Relaxed structures: P63/mmc C(0001) on Pmn21 WTe2(001)

25 cells of C(0001) on 6 of WTe2(001), with [2-1-10] along [310]; the film is strained by +2.3% and −1.4% in the plane and +0.2% along its normal. The learned potential PET-MAD placed the film on the substrate, for up to three pairs of terminations. DFT then relaxed up to 6 Å on each side of the interface, with the rest of the substrate held and the rest of the film rigid, and the same atoms of each slab alone.

The interface (C200Te48W24), relaxed in r2SCAN+rVV10:
272
Lattice="10.4899 6.2794 0 -10.4899 6.2794 0 0 0 38.4" pbc="T T F"
Te -1.74 1.877 6.634
Te 1.756 1.877 6.634
Te -5.237 8.157 6.634
Te -1.74 8.157 6.634
Te 1.756 8.157 6.634
Te 5.253 8.157 6.634
Te -6.99 4.989 7.241
Te -3.493 4.989 7.241
Te 0.003 4.989 7.241
Te 3.5 4.989 7.241
Te 6.997 4.989 7.241
Te 0.003 11.268 7.241
W -3.49 2.506 8.609
W 0.007 2.506 8.609
W 3.503 2.506 8.609
W -3.49 8.785 8.609
W 0.007 8.785 8.609
W 3.503 8.785 8.609
W -8.743 6.552 8.82
W -5.247 6.552 8.82
W -1.75 6.552 8.82
W 1.747 6.552 8.82
W 5.243 6.552 8.82
W 8.74 6.552 8.82
Te -5.249 4.063 10.176
Te -1.752 4.063 10.176
Te 1.744 4.063 10.176
Te 5.241 4.063 10.176
Te -1.753 10.343 10.176
Te 1.744 10.343 10.176
Te 0 0.895 10.797
Te -6.993 7.175 10.797
Te -3.497 7.175 10.797
Te 0 7.175 10.797
Te 3.497 7.175 10.797
Te 6.993 7.175 10.797
Te -6.995 4.399 13.84
Te -3.498 4.403 13.842
Te -0.001 4.4 13.841
Te 3.496 4.398 13.838
Te 6.992 4.397 13.842
Te -0.003 10.677 13.839
Te -1.75 1.307 14.459
Te 1.748 1.305 14.459
Te -5.245 7.584 14.464
Te -1.75 7.584 14.466
Te 1.746 7.585 14.46
Te 5.244 7.585 14.459
W -5.248 3.786 15.813
W -1.751 3.787 15.813
W 1.748 3.786 15.811
W 5.242 3.787 15.814
W -1.749 10.066 15.815
W 1.744 10.066 15.811
W -6.992 6.022 16.021
W -3.495 6.022 16.028
W 0.003 6.022 16.024
W 3.499 6.023 16.018
W 6.996 6.023 16.021
W 0.001 12.303 16.019
Te -3.496 2.224 17.396
Te 0.002 2.224 17.394
Te 3.497 2.224 17.398
Te -3.496 8.505 17.401
Te 0.002 8.504 17.4
Te 3.496 8.503 17.395
Te -8.743 5.408 17.984
Te -5.248 5.403 17.989
Te -1.744 5.403 17.99
Te 1.754 5.405 17.986
Te 5.245 5.413 17.984
Te 8.744 5.414 17.985
C -0.795 1.283 21.462
C 1.992 1.284 21.466
C -2.895 2.538 21.462
C -0.106 2.539 21.461
C 1.302 2.54 21.463
C 4.089 2.543 21.463
C -4.989 3.796 21.468
C -2.205 3.794 21.466
C -0.797 3.793 21.466
C 1.99 3.797 21.472
C 3.398 3.798 21.469
C 6.185 3.797 21.474
C -7.09 5.052 21.476
C -4.3 5.052 21.48
C -2.892 5.052 21.478
C -0.109 5.051 21.475
C 1.299 5.052 21.485
C 4.087 5.055 21.478
C 5.495 5.052 21.486
C 8.284 5.052 21.485
C -9.187 6.307 21.481
C -6.401 6.309 21.473
C -4.993 6.307 21.479
C -2.205 6.309 21.477
C -0.797 6.308 21.473
C 1.987 6.309 21.481
C 3.396 6.31 21.473
C 6.186 6.308 21.478
C 7.594 6.308 21.477
C 10.385 6.306 21.474
C -7.09 7.566 21.465
C -4.305 7.563 21.468
C -2.897 7.564 21.468
C -0.108 7.565 21.465
C 1.3 7.566 21.468
C 4.088 7.565 21.462
C 5.495 7.563 21.465
C 8.287 7.563 21.463
C -4.993 8.82 21.464
C -2.208 8.82 21.463
C -0.801 8.819 21.463
C 1.992 8.82 21.463
C 3.4 8.822 21.462
C 6.187 8.818 21.462
C -2.897 10.076 21.473
C -0.108 10.074 21.47
C 1.3 10.075 21.474
C 4.092 10.077 21.466
C -0.798 11.33 21.481
C 1.992 11.33 21.486
C -0.88 1.289 24.814
C 0.528 1.292 24.814
C -2.978 2.546 24.813
C -1.571 2.545 24.814
C 1.219 2.548 24.814
C 2.626 2.545 24.814
C -5.074 3.8 24.814
C -3.667 3.803 24.814
C -0.879 3.801 24.814
C 0.528 3.804 24.814
C 3.317 3.801 24.814
C 4.724 3.798 24.815
C -7.172 5.058 24.814
C -5.764 5.057 24.815
C -2.976 5.059 24.814
C -1.569 5.057 24.814
C 1.219 5.06 24.814
C 2.626 5.057 24.815
C 5.413 5.055 24.815
C 6.821 5.059 24.815
C -9.27 6.316 24.815
C -7.863 6.314 24.814
C -5.072 6.312 24.815
C -3.665 6.315 24.814
C -0.877 6.313 24.814
C 0.53 6.316 24.815
C 3.316 6.313 24.814
C 4.724 6.312 24.815
C 7.512 6.314 24.814
C 8.919 6.313 24.814
C -7.171 7.569 24.814
C -5.764 7.567 24.814
C -2.974 7.57 24.814
C -1.567 7.569 24.814
C 1.22 7.573 24.814
C 2.627 7.569 24.814
C 5.414 7.568 24.814
C 6.821 7.57 24.814
C -5.074 8.823 24.814
C -3.666 8.825 24.814
C -0.878 8.826 24.814
C 0.529 8.829 24.814
C 3.317 8.826 24.814
C 4.724 8.824 24.814
C -2.978 10.083 24.815
C -1.57 10.081 24.815
C 1.219 10.085 24.814
C 2.627 10.082 24.814
C -0.88 11.337 24.815
C 0.527 11.341 24.815
C -0.8 1.299 28.157
C 1.991 1.299 28.156
C -2.898 2.555 28.157
C -0.107 2.555 28.156
C 1.298 2.555 28.157
C 4.089 2.555 28.156
C -4.996 3.811 28.157
C -2.205 3.811 28.156
C -0.8 3.811 28.157
C 1.991 3.811 28.156
C 3.396 3.811 28.157
C 6.187 3.811 28.156
C -7.094 5.066 28.157
C -4.303 5.066 28.156
C -2.898 5.066 28.157
C -0.107 5.066 28.156
C 1.298 5.066 28.157
C 4.089 5.066 28.156
C 5.493 5.066 28.157
C 8.285 5.066 28.156
C -9.192 6.322 28.157
C -6.401 6.322 28.156
C -4.996 6.322 28.157
C -2.205 6.322 28.156
C -0.8 6.322 28.157
C 1.991 6.322 28.156
C 3.396 6.322 28.157
C 6.187 6.322 28.156
C 7.591 6.322 28.157
C 10.383 6.322 28.156
C -7.094 7.578 28.157
C -4.303 7.578 28.156
C -2.898 7.578 28.157
C -0.107 7.578 28.156
C 1.298 7.578 28.157
C 4.089 7.578 28.156
C 5.494 7.578 28.157
C 8.285 7.578 28.156
C -4.996 8.834 28.157
C -2.205 8.834 28.156
C -0.8 8.834 28.157
C 1.991 8.834 28.156
C 3.396 8.834 28.157
C 6.187 8.834 28.156
C -2.898 10.09 28.157
C -0.107 10.09 28.156
C 1.298 10.09 28.157
C 4.089 10.09 28.156
C -0.8 11.346 28.157
C 1.991 11.346 28.156
C -0.768 1.289 31.671
C 0.637 1.288 31.671
C -2.866 2.545 31.671
C -1.461 2.544 31.671
C 1.33 2.545 31.671
C 2.735 2.544 31.671
C -4.964 3.8 31.671
C -3.559 3.8 31.671
C -0.768 3.8 31.671
C 0.637 3.8 31.671
C 3.428 3.8 31.671
C 4.833 3.8 31.671
C -7.062 5.056 31.671
C -5.657 5.056 31.671
C -2.866 5.056 31.671
C -1.461 5.056 31.671
C 1.33 5.056 31.671
C 2.735 5.056 31.671
C 5.526 5.056 31.671
C 6.931 5.056 31.671
C -9.16 6.312 31.671
C -7.755 6.312 31.671
C -4.964 6.312 31.671
C -3.559 6.312 31.671
C -0.768 6.312 31.671
C 0.637 6.312 31.671
C 3.428 6.312 31.671
C 4.833 6.312 31.671
C 7.624 6.312 31.671
C 9.029 6.312 31.671
C -7.062 7.568 31.671
C -5.657 7.568 31.671
C -2.866 7.568 31.671
C -1.461 7.568 31.671
C 1.33 7.568 31.671
C 2.735 7.568 31.671
C 5.526 7.568 31.671
C 6.931 7.568 31.671
C -4.964 8.824 31.671
C -3.559 8.824 31.671
C -0.768 8.824 31.671
C 0.637 8.824 31.671
C 3.428 8.824 31.671
C 4.833 8.824 31.671
C -2.866 10.08 31.671
C -1.461 10.08 31.671
C 1.33 10.08 31.671
C 2.735 10.08 31.671
C -0.768 11.336 31.671
C 0.637 11.335 31.671
